Relaxed point defects in InRuO4 (P21/c)

Each is one defect in a periodic cell, named by the atoms that it adds and removes. Nearby atoms may have rearranged, and its site needn't be the most stable one. Unless it was free, the lattice is the bulk crystal's, which may come from another functional.

One interstitial H atom (HIn8O32Ru8, net moment 0.8 μB), relaxed in r2SCAN with the lattice free:
49
Lattice="-1.8686 -4.7867 5.2153 -0.0122 9.5842 0.0054 -11.2857 19.1835 0.024" pbc="T T T"
Ru -2.807 7.209 0.008
In -5.642 14.392 0.042
Ru -8.429 16.792 0.02
Ru -8.46 21.581 0.039
O -1.132 3.211 0.597
O -6.798 17.584 0.643
O -1.161 7.933 0.658
O -6.808 12.736 0.666
O -3.827 8.64 0.916
O -3.853 13.418 0.931
O -9.499 18.192 0.937
O -9.488 23.012 0.935
O -2.729 6.224 1.706
O -2.693 11.056 1.706
O -8.334 15.824 1.715
O -8.428 20.587 1.731
O -5.374 10.377 1.995
O -5.412 15.17 2.013
O -11.246 19.854 2.048
O -11.029 24.742 2.007
H -11.953 19.309 2.508
Ru -3.773 4.818 2.623
In -6.536 7.242 2.615
Ru -3.725 9.639 2.604
In -6.596 11.974 2.644
Ru -9.359 14.416 2.625
In -12.17 21.732 2.603
In -0.982 7.107 2.653
Ru -9.359 19.138 2.666
O -1.961 -0.668 3.18
O -2.11 4.079 3.225
O -7.727 13.641 3.247
O -7.694 8.843 3.289
O -4.79 3.403 3.531
O -4.724 8.202 3.521
O -10.393 12.992 3.525
O -10.424 17.76 3.551
O -3.621 1.017 4.291
O -3.635 5.796 4.318
O -9.278 15.387 4.325
O -9.249 10.576 4.352
O -6.304 6.464 4.597
O -6.324 11.238 4.614
O -11.951 20.858 4.566
O -11.988 16.02 4.658
In -7.474 4.83 5.217
Ru -4.666 7.225 5.218
In -13.119 19.243 5.224
In -13.119 23.92 5.221
